Relaxed structures: P4/mbm Hf3Si2(110) on Fm-3m CaO(100)

3 cells of Hf3Si2(110) on 9 of CaO(100), with [1-11] along [011]; the film is strained by −0.3% and −4.0% in the plane and +1.6% along its normal. The learned potential PET-MAD placed the film on the substrate, for up to three pairs of terminations. DFT then relaxed up to 6 Å on each side of the interface, with the rest of the substrate held and the rest of the film rigid, and the same atoms of each slab alone.

The interface (72 Ca, 54 Hf, 72 O and 36 Si atoms), relaxed in r2SCAN+rVV10:
234
Lattice="-10.1675 0 0 -3.3892 -10.1675 0 0 0 48" pbc="T T F"
Ca -11.861 -8.476 7.355
Ca -8.472 -8.476 7.355
Ca -5.083 -8.476 7.355
O -10.168 -6.781 7.386
O -6.779 -6.781 7.386
O -3.39 -6.781 7.386
Ca -11.861 -5.087 7.355
Ca -8.472 -5.087 7.355
Ca -5.083 -5.087 7.355
O -10.168 -3.392 7.386
O -6.779 -3.392 7.386
O -3.39 -3.392 7.386
Ca -8.472 -1.698 7.355
Ca -5.083 -1.698 7.355
Ca -1.694 -1.698 7.355
O -6.779 -0.003 7.386
O -3.39 -0.003 7.386
O -0.001 -0.003 7.386
O -11.863 -8.473 9.731
O -8.474 -8.473 9.731
O -5.085 -8.473 9.731
Ca -10.167 -6.779 9.721
Ca -6.778 -6.779 9.721
Ca -3.389 -6.779 9.721
O -8.474 -5.084 9.731
O -5.085 -5.084 9.731
O -1.695 -5.084 9.731
Ca -10.167 -3.39 9.721
Ca -6.778 -3.39 9.721
Ca -3.389 -3.39 9.721
O -8.474 -1.695 9.731
O -5.085 -1.695 9.731
O -1.695 -1.695 9.731
Ca -10.167 -0.001 9.721
Ca -6.778 -0.001 9.721
Ca -3.389 -0.001 9.721
Ca -11.862 -8.473 12.113
Ca -8.473 -8.473 12.113
Ca -5.084 -8.473 12.113
O -10.168 -6.778 12.113
O -6.778 -6.778 12.113
O -3.389 -6.778 12.113
Ca -8.473 -5.084 12.113
Ca -5.084 -5.084 12.113
Ca -1.695 -5.084 12.113
O -10.168 -3.389 12.113
O -6.778 -3.389 12.113
O -3.389 -3.389 12.113
Ca -8.473 -1.695 12.113
Ca -5.084 -1.695 12.113
Ca -1.695 -1.695 12.113
O -6.778 0 12.113
O -3.389 0 12.113
O 0 0 12.113
O -11.862 -8.473 14.509
O -8.473 -8.473 14.509
O -5.084 -8.473 14.509
Ca -10.168 -6.778 14.509
Ca -6.778 -6.778 14.509
Ca -3.389 -6.778 14.509
O -8.473 -5.084 14.509
O -5.084 -5.084 14.509
O -1.695 -5.084 14.509
Ca -10.168 -3.389 14.509
Ca -6.778 -3.389 14.509
Ca -3.389 -3.389 14.509
O -8.473 -1.695 14.509
O -5.084 -1.695 14.509
O -1.695 -1.695 14.509
Ca -6.778 0 14.509
Ca -3.389 0 14.509
Ca 0 0 14.509
Ca -11.862 -8.473 16.906
Ca -8.473 -8.473 16.906
Ca -5.084 -8.473 16.906
O -10.168 -6.778 16.906
O -6.778 -6.778 16.906
O -3.389 -6.778 16.906
Ca -8.473 -5.084 16.906
Ca -5.084 -5.084 16.906
Ca -1.695 -5.084 16.906
O -10.168 -3.389 16.906
O -6.778 -3.389 16.906
O -3.389 -3.389 16.906
Ca -8.473 -1.695 16.906
Ca -5.084 -1.695 16.906
Ca -1.695 -1.695 16.906
O -6.778 0 16.906
O -3.389 0 16.906
O 0 0 16.906
O -11.862 -8.473 19.302
O -8.473 -8.473 19.302
O -5.084 -8.473 19.302
Ca -10.168 -6.778 19.302
Ca -6.778 -6.778 19.302
Ca -3.389 -6.778 19.302
O -8.473 -5.084 19.302
O -5.084 -5.084 19.302
O -1.695 -5.084 19.302
Ca -10.168 -3.389 19.302
Ca -6.778 -3.389 19.302
Ca -3.389 -3.389 19.302
O -8.473 -1.695 19.302
O -5.084 -1.695 19.302
O -1.695 -1.695 19.302
Ca -6.778 0 19.302
Ca -3.389 0 19.302
Ca 0 0 19.302
O -6.79 -10.165 21.663
O -10.191 -10.128 21.704
Ca -11.869 -8.472 21.688
Ca -8.422 -8.475 21.709
Ca -5.146 -8.458 21.68
O -10.13 -6.761 21.717
O -6.83 -6.768 21.671
O -3.345 -6.785 21.681
Ca -8.409 -5.08 21.663
Ca -5.096 -5.092 21.653
Ca -1.707 -5.083 21.689
O -10.168 -3.39 21.711
O -6.83 -3.374 21.695
O -3.342 -3.393 21.692
Ca -8.475 -1.681 21.691
Ca -5.07 -1.68 21.658
Ca -1.766 -1.68 21.68
O -0.019 -0.029 21.686
O -5.054 -5.089 23.839
O -5.141 -8.533 23.917
O -5.114 -1.653 23.854
Ca -3.572 -10.115 23.992
Ca -10.055 -6.758 24.006
Ca -10.172 -3.38 23.99
O -11.841 -8.466 24.123
Ca -3.461 -6.773 24.061
Ca -6.618 -3.34 24.141
Ca -6.743 -0.042 24.073
O -11.685 -5.091 24.192
Ca -3.539 -3.431 24.156
O -8.668 -1.66 24.174
Ca -6.906 -10.146 24.412
O -8.489 -8.325 24.424
Ca -6.577 -6.777 24.406
O -1.83 -1.822 24.444
O -8.33 -4.942 24.517
Hf -11.829 -8.517 26.248
Hf -11.312 -5.104 26.343
Hf -9.073 -1.63 26.301
Hf -1.965 -2.125 26.633
Hf -8.837 -8.011 26.718
Hf -8.117 -4.648 26.656
Hf -4.512 -9.237 27.059
Hf -3.506 -6.235 27.219
Hf -6.561 -0.771 27.198
Hf -5.001 -3.471 27.766
Hf -6.256 -6.803 27.894
Hf -3.831 -0.086 27.915
Si -10.118 -3.417 28.135
Si -12.344 -10.153 28.342
Si -11.223 -6.909 28.302
Si -7.857 -8.097 29.532
Hf -9.142 -5.724 29.487
Si -6.747 -4.667 29.487
Hf -2.073 -4.583 29.475
Hf -7.99 -2.312 29.483
Si -3.308 -2.219 29.505
Hf -0.912 -1.145 29.513
Hf -10.22 -9.13 29.587
Si -5.607 -8.947 29.573
Hf -3.212 -7.938 29.599
Si -4.515 -5.546 29.565
Si -5.55 -1.356 29.57
Si -10.117 -3.449 30.713
Si -11.236 -6.826 30.768
Si -8.976 -0.065 30.785
Hf -6.177 -6.822 31.274
Hf -5.028 -3.448 31.268
Hf -3.888 -0.067 31.277
Hf -4.463 -9.379 32.035
Hf -8.981 -7.681 32.035
Hf -3.333 -5.99 32.035
Hf -7.851 -4.291 32.035
Hf -2.204 -2.6 32.035
Hf -6.722 -0.902 32.035
Hf -11.806 -8.531 32.803
Hf -10.677 -5.141 32.803
Hf -9.547 -1.752 32.803
Si -6.722 -8.531 33.306
Si -5.592 -5.142 33.306
Si -4.463 -1.753 33.306
Si -3.314 -9.786 34.546
Hf -8.854 -9.65 34.544
Hf -4.59 -7.412 34.546
Si -10.132 -7.272 34.546
Si -2.185 -6.397 34.546
Hf -7.725 -6.26 34.544
Hf -3.461 -4.023 34.546
Si -9.003 -3.883 34.546
Si -1.055 -3.007 34.546
Hf -6.595 -2.871 34.544
Hf -2.331 -0.634 34.546
Si -7.873 -0.493 34.546
Si -6.723 -8.53 35.766
Si -5.593 -5.14 35.766
Si -4.464 -1.751 35.766
Hf -11.806 -8.53 36.294
Hf -10.677 -5.141 36.294
Hf -9.547 -1.752 36.294
Hf -4.46 -9.381 37.031
Hf -8.988 -7.681 37.032
Hf -3.33 -5.992 37.031
Hf -7.859 -4.292 37.032
Hf -2.201 -2.603 37.031
Hf -6.729 -0.902 37.032
Hf -6.161 -6.835 37.807
Hf -5.031 -3.446 37.807
Hf -3.901 -0.057 37.807
Si -11.243 -6.835 38.31
Si -10.113 -3.446 38.31
Si -8.983 -0.057 38.31
Si -5.634 -8.957 39.5
Si -7.813 -8.105 39.504
Si -4.504 -5.568 39.5
Si -6.684 -4.715 39.504
Si -3.375 -2.179 39.5
Si -5.554 -1.326 39.504
Hf -10.228 -9.109 39.574
Hf -3.22 -7.95 39.572
Hf -9.098 -5.72 39.574
Hf -2.091 -4.561 39.572
Hf -7.969 -2.331 39.574
Hf -0.961 -1.172 39.572
Si -11.244 -6.835 40.687
Si -10.114 -3.446 40.687
Si -8.985 -0.056 40.687

The strained slab of P4/mbm Hf3Si2(110) alone (54 Hf and 36 Si atoms), relaxed in r2SCAN+rVV10:
90
Lattice="-10.1675 0 0 -3.3892 -10.1675 0 0 0 28" pbc="T T F"
Hf -11.83 -8.504 6.819
Hf -10.699 -5.116 6.818
Hf -9.569 -1.726 6.819
Hf -4.495 -9.361 7.497
Hf -8.995 -7.652 7.496
Hf -3.364 -5.967 7.496
Hf -7.865 -4.263 7.497
Hf -2.236 -2.585 7.496
Hf -6.734 -0.868 7.496
Hf -6.18 -6.81 8.297
Hf -5.051 -3.42 8.298
Hf -3.92 -0.032 8.297
Si -11.264 -6.81 8.755
Si -10.134 -3.422 8.755
Si -9.004 -0.031 8.755
Hf -10.264 -9.084 9.972
Si -5.625 -8.947 9.967
Si -7.864 -8.063 9.968
Hf -3.226 -7.925 9.972
Hf -9.134 -5.696 9.972
Si -4.495 -5.557 9.967
Si -6.735 -4.674 9.968
Hf -2.096 -4.536 9.973
Hf -8.004 -2.306 9.972
Si -3.366 -2.169 9.968
Si -5.605 -1.284 9.968
Hf -0.967 -1.147 9.972
Si -11.264 -6.81 11.219
Si -10.134 -3.421 11.219
Si -9.005 -0.032 11.219
Hf -6.18 -6.81 11.717
Hf -5.05 -3.421 11.717
Hf -3.92 -0.032 11.717
Hf -4.486 -9.353 12.492
Hf -9.004 -7.655 12.492
Hf -3.356 -5.964 12.492
Hf -7.874 -4.266 12.492
Hf -2.226 -2.575 12.492
Hf -6.744 -0.877 12.492
Hf -11.829 -8.505 13.26
Hf -10.699 -5.116 13.26
Hf -9.569 -1.727 13.26
Si -6.745 -8.505 13.762
Si -5.615 -5.116 13.762
Si -4.485 -1.727 13.762
Si -3.337 -9.761 15.003
Hf -8.877 -9.624 15.001
Hf -4.613 -7.387 15.002
Si -10.155 -7.247 15.002
Si -2.207 -6.371 15.003
Hf -7.747 -6.235 15.001
Hf -3.483 -3.998 15.002
Si -9.025 -3.857 15.002
Si -1.077 -2.982 15.003
Hf -6.617 -2.846 15.001
Hf -2.354 -0.609 15.002
Si -7.895 -0.468 15.002
Si -6.746 -8.504 16.223
Si -5.616 -5.115 16.223
Si -4.486 -1.726 16.223
Hf -11.829 -8.505 16.751
Hf -10.699 -5.115 16.751
Hf -9.569 -1.726 16.751
Hf -4.483 -9.356 17.488
Hf -9.011 -7.655 17.489
Hf -3.353 -5.967 17.488
Hf -7.881 -4.266 17.489
Hf -2.223 -2.578 17.488
Hf -6.751 -0.877 17.489
Hf -6.183 -6.81 18.264
Hf -5.054 -3.421 18.264
Hf -3.924 -0.031 18.264
Si -11.265 -6.81 18.767
Si -10.136 -3.421 18.767
Si -9.006 -0.031 18.767
Hf -10.251 -9.084 20.031
Si -5.657 -8.932 19.957
Si -7.836 -8.079 19.961
Hf -3.243 -7.925 20.029
Hf -9.121 -5.695 20.031
Si -4.527 -5.543 19.957
Si -6.706 -4.69 19.961
Hf -2.113 -4.536 20.029
Hf -7.991 -2.306 20.031
Si -3.397 -2.154 19.957
Si -5.576 -1.301 19.961
Hf -0.983 -1.147 20.029
Si -11.267 -6.809 21.144
Si -10.137 -3.42 21.144
Si -9.007 -0.031 21.144

The interface (72 Ca, 54 Hf, 72 O and 36 Si atoms), relaxed in r2SCAN+rVV10:
234
Lattice="-10.1675 0 0 -3.3892 -10.1675 0 0 0 46.08" pbc="T T F"
Ca -11.861 -8.476 6.759
Ca -8.472 -8.476 6.759
Ca -5.083 -8.476 6.759
O -10.168 -6.781 6.79
O -6.779 -6.781 6.79
O -3.39 -6.781 6.79
Ca -11.861 -5.087 6.759
Ca -8.472 -5.087 6.759
Ca -5.083 -5.087 6.759
O -10.168 -3.392 6.79
O -6.779 -3.392 6.79
O -3.39 -3.392 6.79
Ca -8.472 -1.698 6.759
Ca -5.083 -1.698 6.759
Ca -1.694 -1.698 6.759
O -6.779 -0.003 6.79
O -3.39 -0.003 6.79
O -0.001 -0.003 6.79
O -11.863 -8.473 9.135
O -8.474 -8.473 9.135
O -5.085 -8.473 9.135
Ca -10.167 -6.779 9.125
Ca -6.778 -6.779 9.125
Ca -3.389 -6.779 9.125
O -8.474 -5.084 9.135
O -5.085 -5.084 9.135
O -1.695 -5.084 9.135
Ca -10.167 -3.39 9.125
Ca -6.778 -3.39 9.125
Ca -3.389 -3.39 9.125
O -8.474 -1.695 9.135
O -5.085 -1.695 9.135
O -1.695 -1.695 9.135
Ca -10.167 -0.001 9.125
Ca -6.778 -0.001 9.125
Ca -3.389 -0.001 9.125
Ca -11.862 -8.473 11.516
Ca -8.473 -8.473 11.516
Ca -5.084 -8.473 11.516
O -10.168 -6.778 11.516
O -6.778 -6.778 11.516
O -3.389 -6.778 11.516
Ca -8.473 -5.084 11.516
Ca -5.084 -5.084 11.516
Ca -1.695 -5.084 11.516
O -10.168 -3.389 11.516
O -6.778 -3.389 11.516
O -3.389 -3.389 11.516
Ca -8.473 -1.695 11.516
Ca -5.084 -1.695 11.516
Ca -1.695 -1.695 11.516
O -6.778 0 11.516
O -3.389 0 11.516
O 0 0 11.516
O -11.862 -8.473 13.913
O -8.473 -8.473 13.913
O -5.084 -8.473 13.913
Ca -10.168 -6.778 13.913
Ca -6.778 -6.778 13.913
Ca -3.389 -6.778 13.913
O -8.473 -5.084 13.913
O -5.084 -5.084 13.913
O -1.695 -5.084 13.913
Ca -10.168 -3.389 13.913
Ca -6.778 -3.389 13.913
Ca -3.389 -3.389 13.913
O -8.473 -1.695 13.913
O -5.084 -1.695 13.913
O -1.695 -1.695 13.913
Ca -6.778 0 13.913
Ca -3.389 0 13.913
Ca 0 0 13.913
Ca -11.862 -8.473 16.309
Ca -8.473 -8.473 16.309
Ca -5.084 -8.473 16.309
O -10.168 -6.778 16.309
O -6.778 -6.778 16.309
O -3.389 -6.778 16.309
Ca -8.473 -5.084 16.309
Ca -5.084 -5.084 16.309
Ca -1.695 -5.084 16.309
O -10.168 -3.389 16.309
O -6.778 -3.389 16.309
O -3.389 -3.389 16.309
Ca -8.473 -1.695 16.309
Ca -5.084 -1.695 16.309
Ca -1.695 -1.695 16.309
O -6.778 0 16.309
O -3.389 0 16.309
O 0 0 16.309
O -11.862 -8.473 18.706
O -8.473 -8.473 18.706
O -5.084 -8.473 18.706
Ca -10.168 -6.778 18.706
Ca -6.778 -6.778 18.706
Ca -3.389 -6.778 18.706
O -8.473 -5.084 18.706
O -5.084 -5.084 18.706
O -1.695 -5.084 18.706
Ca -10.168 -3.389 18.706
Ca -6.778 -3.389 18.706
Ca -3.389 -3.389 18.706
O -8.473 -1.695 18.706
O -5.084 -1.695 18.706
O -1.695 -1.695 18.706
Ca -6.778 0 18.706
Ca -3.389 0 18.706
Ca 0 0 18.706
Ca -8.484 -1.669 21.033
Ca -1.681 -1.72 21.033
O -6.823 -10.163 21.084
O -13.543 -10.137 21.052
Ca -8.47 -8.487 21.079
Ca -5.052 -8.466 21.07
O -6.777 -6.778 21.073
Ca -8.503 -5.09 21.07
Ca -5.085 -5.069 21.079
O -10.18 -3.419 21.052
O -6.732 -3.393 21.084
Ca -5.083 -1.694 21.129
O -10.125 -10.123 21.16
Ca -11.876 -8.463 21.151
O -10.175 -6.831 21.166
O -3.38 -6.725 21.165
Ca -11.846 -5.093 21.151
O -3.43 -3.433 21.16
O -8.423 -1.658 23.203
O -1.741 -1.729 23.203
O -5.056 -8.421 23.311
O -8.496 -5.134 23.311
Ca -6.776 -6.777 23.399
Ca -6.946 -3.365 23.442
Ca -3.219 -0.022 23.441
Ca -10.088 -3.324 23.511
Ca -0.077 -0.062 23.511
Ca -3.287 -3.321 23.639
Ca -6.877 -0.067 23.64
O -11.93 -8.431 23.651
Ca -10.05 -6.814 23.656
Ca -3.502 -6.742 23.656
O -11.79 -5.125 23.651
O -5.081 -1.694 23.763
O -8.253 -8.49 23.864
O -5.298 -5.064 23.862
Si -12.189 -8.486 25.472
Si -11.528 -5.068 25.471
Si -10.162 -1.693 25.821
Hf -5.08 -1.694 25.877
Hf -7.679 -8.545 25.956
Hf -5.868 -5.008 25.955
Hf -4.575 -7.845 26.69
Hf -8.971 -5.707 26.688
Hf -7.862 -2.554 26.81
Hf -2.296 -0.834 26.809
Hf -10.211 -9.49 26.943
Hf -3.336 -4.064 26.943
Hf -11.857 -6.777 27.488
Hf -12.977 -10.127 27.607
Hf -10.737 -3.427 27.607
Si -6.773 -6.776 27.921
Si -5.631 -3.341 28.083
Si -4.526 -0.045 28.082
Hf -8.885 -7.893 29.241
Hf -4.661 -5.66 29.242
Hf -5.786 -9.043 29.257
Si -11.307 -8.877 29.329
Si -3.382 -8.011 29.267
Si -10.164 -5.542 29.267
Si -2.238 -4.676 29.329
Hf -7.761 -4.51 29.258
Hf -3.506 -2.273 29.348
Si -9.049 -2.133 29.315
Si -1.108 -1.253 29.315
Hf -6.652 -1.113 29.348
Si -7.901 -10.15 30.549
Si -6.773 -6.777 30.508
Si -5.645 -3.404 30.549
Hf -12.989 -10.151 31.049
Hf -11.857 -6.777 31.039
Hf -10.725 -3.402 31.049
Hf -10.162 -9.32 31.81
Hf -4.513 -7.622 31.809
Hf -9.033 -5.931 31.81
Hf -3.383 -4.233 31.809
Hf -7.903 -2.542 31.81
Hf -2.254 -0.844 31.809
Hf -7.338 -8.472 32.578
Hf -6.208 -5.083 32.578
Hf -5.079 -1.694 32.578
Si -12.421 -8.472 33.08
Si -11.292 -5.083 33.08
Si -10.162 -1.694 33.08
Si -9.014 -9.727 34.321
Hf -4.386 -9.591 34.318
Hf -10.29 -7.353 34.32
Si -5.664 -7.213 34.32
Si -7.884 -6.338 34.321
Hf -3.256 -6.202 34.318
Hf -9.16 -3.964 34.32
Si -4.534 -3.824 34.32
Si -6.754 -2.949 34.321
Hf -2.127 -2.813 34.318
Hf -8.03 -0.575 34.32
Si -3.405 -0.435 34.32
Si -12.421 -8.471 35.561
Si -11.292 -5.082 35.561
Si -10.162 -1.692 35.561
Hf -7.338 -8.471 36.06
Hf -6.208 -5.082 36.06
Hf -5.078 -1.693 36.06
Hf -10.16 -9.32 36.809
Hf -4.519 -7.624 36.807
Hf -9.03 -5.931 36.809
Hf -3.389 -4.234 36.807
Hf -7.901 -2.542 36.809
Hf -2.26 -0.845 36.807
Hf -12.99 -10.165 37.631
Hf -11.86 -6.776 37.631
Hf -10.731 -3.386 37.631
Si -6.773 -6.778 38.137
Si -5.643 -3.389 38.137
Si -4.513 0.001 38.137
Hf -5.74 -9.078 39.187
Hf -8.938 -7.863 39.188
Hf -4.61 -5.689 39.187
Hf -7.808 -4.474 39.188
Hf -3.48 -2.3 39.187
Hf -6.678 -1.085 39.188
Si -11.315 -8.904 39.336
Si -3.365 -8.04 39.341
Si -10.185 -5.515 39.336
Si -2.236 -4.651 39.341
Si -9.055 -2.126 39.336
Si -1.106 -1.262 39.341

The strained slab of P4/mbm Hf3Si2(110) alone (54 Hf and 36 Si atoms), relaxed in r2SCAN+rVV10:
90
Lattice="-10.1675 0 0 -3.3892 -10.1675 0 0 0 26.88" pbc="T T F"
Si -12.418 -8.469 6.513
Si -11.288 -5.08 6.513
Si -10.158 -1.691 6.513
Hf -7.335 -8.471 7.055
Hf -6.205 -5.081 7.055
Hf -5.076 -1.692 7.055
Hf -10.17 -9.346 7.753
Hf -4.5 -7.596 7.753
Hf -9.04 -5.957 7.753
Hf -3.37 -4.207 7.753
Hf -7.911 -2.568 7.753
Hf -2.24 -0.817 7.753
Hf -12.983 -10.165 8.575
Hf -11.854 -6.776 8.575
Hf -10.724 -3.387 8.575
Si -7.9 -10.165 9.019
Si -6.77 -6.776 9.019
Si -5.64 -3.387 9.019
Hf -5.775 -9.045 10.266
Si -11.294 -8.914 10.274
Si -3.375 -8.027 10.274
Hf -8.895 -7.896 10.267
Hf -4.645 -5.656 10.266
Si -10.165 -5.525 10.274
Si -2.245 -4.638 10.274
Hf -7.765 -4.507 10.267
Hf -3.515 -2.267 10.266
Si -9.035 -2.136 10.274
Si -1.116 -1.248 10.274
Hf -6.636 -1.118 10.267
Si -7.9 -10.165 11.515
Si -6.77 -6.776 11.515
Si -5.64 -3.387 11.515
Hf -12.983 -10.165 12.027
Hf -11.854 -6.776 12.027
Hf -10.724 -3.387 12.027
Hf -10.159 -9.319 12.786
Hf -4.51 -7.621 12.785
Hf -9.03 -5.93 12.786
Hf -3.38 -4.232 12.785
Hf -7.9 -2.541 12.786
Hf -2.251 -0.843 12.785
Hf -7.335 -8.471 13.554
Hf -6.205 -5.082 13.554
Hf -5.076 -1.693 13.554
Si -12.418 -8.471 14.056
Si -11.289 -5.082 14.056
Si -10.159 -1.693 14.056
Si -9.011 -9.726 15.297
Hf -4.383 -9.59 15.295
Hf -10.287 -7.353 15.296
Si -5.661 -7.212 15.296
Si -7.881 -6.337 15.297
Hf -3.253 -6.201 15.295
Hf -9.157 -3.963 15.296
Si -4.531 -3.823 15.296
Si -6.751 -2.948 15.297
Hf -2.124 -2.812 15.295
Hf -8.027 -0.574 15.296
Si -3.402 -0.434 15.296
Si -12.418 -8.47 16.538
Si -11.289 -5.081 16.538
Si -10.159 -1.692 16.538
Hf -7.335 -8.471 17.037
Hf -6.205 -5.081 17.037
Hf -5.075 -1.692 17.037
Hf -10.157 -9.319 17.785
Hf -4.516 -7.623 17.784
Hf -9.027 -5.93 17.785
Hf -3.386 -4.234 17.784
Hf -7.898 -2.541 17.785
Hf -2.256 -0.845 17.784
Hf -12.987 -10.164 18.607
Hf -11.857 -6.775 18.607
Hf -10.728 -3.386 18.607
Si -7.9 -10.166 19.114
Si -6.77 -6.777 19.114
Si -5.64 -3.388 19.114
Hf -5.737 -9.077 20.164
Hf -8.935 -7.863 20.164
Hf -4.607 -5.688 20.164
Hf -7.805 -4.473 20.164
Hf -3.477 -2.299 20.164
Hf -6.676 -1.084 20.164
Si -11.312 -8.903 20.312
Si -3.362 -8.039 20.318
Si -10.182 -5.514 20.312
Si -2.233 -4.65 20.318
Si -9.052 -2.125 20.312
Si -1.103 -1.261 20.318

The interface (72 Ca, 54 Hf, 72 O and 36 Si atoms), relaxed in r2SCAN+rVV10:
234
Lattice="-10.1675 0 0 -3.3892 -10.1675 0 0 0 48" pbc="T T F"
Ca -11.861 -8.476 7.407
Ca -8.472 -8.476 7.407
Ca -5.083 -8.476 7.407
O -10.168 -6.781 7.438
O -6.779 -6.781 7.438
O -3.39 -6.781 7.438
Ca -11.861 -5.087 7.407
Ca -8.472 -5.087 7.407
Ca -5.083 -5.087 7.407
O -10.168 -3.392 7.438
O -6.779 -3.392 7.438
O -3.39 -3.392 7.438
Ca -8.472 -1.698 7.407
Ca -5.083 -1.698 7.407
Ca -1.694 -1.698 7.407
O -6.779 -0.003 7.438
O -3.39 -0.003 7.438
O -0.001 -0.003 7.438
O -11.863 -8.473 9.783
O -8.474 -8.473 9.783
O -5.085 -8.473 9.783
Ca -10.167 -6.779 9.773
Ca -6.778 -6.779 9.773
Ca -3.389 -6.779 9.773
O -8.474 -5.084 9.783
O -5.085 -5.084 9.783
O -1.695 -5.084 9.783
Ca -10.167 -3.39 9.773
Ca -6.778 -3.39 9.773
Ca -3.389 -3.39 9.773
O -8.474 -1.695 9.783
O -5.085 -1.695 9.783
O -1.695 -1.695 9.783
Ca -10.167 -0.001 9.773
Ca -6.778 -0.001 9.773
Ca -3.389 -0.001 9.773
Ca -11.862 -8.473 12.165
Ca -8.473 -8.473 12.165
Ca -5.084 -8.473 12.165
O -10.168 -6.778 12.165
O -6.778 -6.778 12.165
O -3.389 -6.778 12.165
Ca -8.473 -5.084 12.165
Ca -5.084 -5.084 12.165
Ca -1.695 -5.084 12.165
O -10.168 -3.389 12.165
O -6.778 -3.389 12.165
O -3.389 -3.389 12.165
Ca -8.473 -1.695 12.165
Ca -5.084 -1.695 12.165
Ca -1.695 -1.695 12.165
O -6.778 0 12.165
O -3.389 0 12.165
O 0 0 12.165
O -11.862 -8.473 14.561
O -8.473 -8.473 14.561
O -5.084 -8.473 14.561
Ca -10.168 -6.778 14.561
Ca -6.778 -6.778 14.561
Ca -3.389 -6.778 14.561
O -8.473 -5.084 14.561
O -5.084 -5.084 14.561
O -1.695 -5.084 14.561
Ca -10.168 -3.389 14.561
Ca -6.778 -3.389 14.561
Ca -3.389 -3.389 14.561
O -8.473 -1.695 14.561
O -5.084 -1.695 14.561
O -1.695 -1.695 14.561
Ca -6.778 0 14.561
Ca -3.389 0 14.561
Ca 0 0 14.561
Ca -11.862 -8.473 16.958
Ca -8.473 -8.473 16.958
Ca -5.084 -8.473 16.958
O -10.168 -6.778 16.958
O -6.778 -6.778 16.958
O -3.389 -6.778 16.958
Ca -8.473 -5.084 16.958
Ca -5.084 -5.084 16.958
Ca -1.695 -5.084 16.958
O -10.168 -3.389 16.958
O -6.778 -3.389 16.958
O -3.389 -3.389 16.958
Ca -8.473 -1.695 16.958
Ca -5.084 -1.695 16.958
Ca -1.695 -1.695 16.958
O -6.778 0 16.958
O -3.389 0 16.958
O 0 0 16.958
O -11.862 -8.473 19.354
O -8.473 -8.473 19.354
O -5.084 -8.473 19.354
Ca -10.168 -6.778 19.354
Ca -6.778 -6.778 19.354
Ca -3.389 -6.778 19.354
O -8.473 -5.084 19.354
O -5.084 -5.084 19.354
O -1.695 -5.084 19.354
Ca -10.168 -3.389 19.354
Ca -6.778 -3.389 19.354
Ca -3.389 -3.389 19.354
O -8.473 -1.695 19.354
O -5.084 -1.695 19.354
O -1.695 -1.695 19.354
Ca -6.778 0 19.354
Ca -3.389 0 19.354
Ca 0 0 19.354
O -6.775 -10.161 21.718
Ca -11.865 -8.487 21.737
Ca -8.419 -8.462 21.715
O -10.167 -6.777 21.713
Ca -8.469 -5.067 21.736
Ca -1.748 -5.092 21.716
O -3.392 -3.393 21.718
Ca -5.046 -1.714 21.726
Ca -1.732 -1.672 21.725
O -13.512 -10.166 21.808
Ca -5.083 -8.466 21.753
O -3.37 -6.821 21.756
O -6.796 -6.733 21.756
Ca -5.083 -5.088 21.754
O -10.149 -3.384 21.755
O -6.823 -3.388 21.808
Ca -8.473 -1.693 21.77
O -6.796 -0.002 21.755
O -5.06 -8.467 24.019
O -8.403 -8.395 23.973
Ca -10.165 -6.774 24
O -1.762 -5.156 23.975
O -5.106 -5.085 24.019
O -5.049 -1.707 23.995
O -1.728 -1.677 23.995
Ca -10.398 -3.368 24.066
Ca -6.548 -0.015 24.066
Ca -6.758 -10.161 24.247
Ca -3.541 -10.163 24.24
Ca -6.7 -6.839 24.244
Ca -3.465 -6.714 24.244
Ca -6.627 -3.389 24.241
Ca -3.409 -3.392 24.247
O -8.472 -1.689 24.296
O -11.64 -8.552 24.36
O -8.693 -4.994 24.359
Si -11.091 -8.534 26.099
Si -9.238 -5.007 26.098
Si -8.472 -1.687 26.07
Hf -8.653 -7.405 27.335
Hf -11.679 -6.13 27.331
Si -7.335 -9.764 27.435
Si -2.832 -3.772 27.435
Si -5.016 -2.925 27.441
Hf -10.556 -2.804 27.45
Si -1.761 -0.443 27.441
Si -3.965 -7.16 27.462
Si -6.201 -6.374 27.462
Hf -6.389 -0.563 27.451
Hf -12.944 -9.595 27.61
Hf -7.39 -3.939 27.612
Si -10.758 -8.441 28.675
Si -9.577 -5.093 28.675
Si -8.473 -1.683 28.717
Hf -5.639 -8.477 29.17
Hf -4.527 -5.058 29.17
Hf -3.388 -1.684 29.2
Hf -8.487 -9.301 29.937
Hf -1.679 -4.234 29.937
Hf -2.812 -7.577 29.968
Hf -7.355 -5.957 29.968
Hf -6.203 -2.51 29.975
Hf -0.575 -0.857 29.975
Hf -11.303 -10.135 30.713
Hf -10.167 -6.767 30.716
Hf -9.031 -3.398 30.713
Si -6.222 -10.146 31.225
Si -5.083 -6.768 31.216
Si -3.944 -3.388 31.225
Hf -4.081 -9.038 32.463
Si -9.623 -8.898 32.463
Si -11.842 -8.023 32.464
Hf -7.215 -7.886 32.462
Hf -2.951 -5.649 32.463
Si -8.493 -5.509 32.463
Si -10.713 -4.633 32.464
Hf -6.085 -4.497 32.462
Hf -1.821 -2.26 32.463
Si -7.363 -2.12 32.463
Si -9.583 -1.244 32.464
Hf -4.955 -1.108 32.462
Si -6.213 -10.157 33.702
Si -5.084 -6.768 33.702
Si -3.954 -3.378 33.702
Hf -11.296 -10.158 34.207
Hf -10.166 -6.768 34.207
Hf -9.036 -3.379 34.207
Hf -8.472 -9.31 34.974
Hf -2.823 -7.612 34.974
Hf -7.343 -5.921 34.974
Hf -1.693 -4.223 34.974
Hf -6.213 -2.532 34.974
Hf -0.563 -0.834 34.974
Hf -5.649 -8.461 35.73
Hf -4.519 -5.071 35.73
Hf -3.389 -1.682 35.73
Si -10.731 -8.462 36.232
Si -9.601 -5.073 36.232
Si -8.472 -1.684 36.232
Si -7.333 -9.72 37.463
Hf -12.868 -9.575 37.47
Hf -8.595 -7.348 37.47
Si -3.963 -7.201 37.46
Si -6.203 -6.33 37.463
Hf -11.738 -6.186 37.47
Hf -7.466 -3.959 37.47
Si -2.833 -3.812 37.46
Si -5.073 -2.941 37.463
Hf -10.608 -2.796 37.47
Hf -6.336 -0.57 37.47
Si -1.704 -0.423 37.46
Si -10.732 -8.462 38.682
Si -9.602 -5.073 38.682
Si -8.472 -1.684 38.682
Hf -5.649 -8.462 39.116
Hf -4.519 -5.073 39.116
Hf -3.39 -1.684 39.116
Hf -8.452 -9.309 39.987
Hf -2.842 -7.616 39.986
Hf -7.323 -5.92 39.987
Hf -1.712 -4.226 39.986
Hf -6.193 -2.531 39.987
Hf -0.583 -0.837 39.986
Hf -11.3 -10.153 40.608
Hf -10.17 -6.764 40.608
Hf -9.04 -3.375 40.608
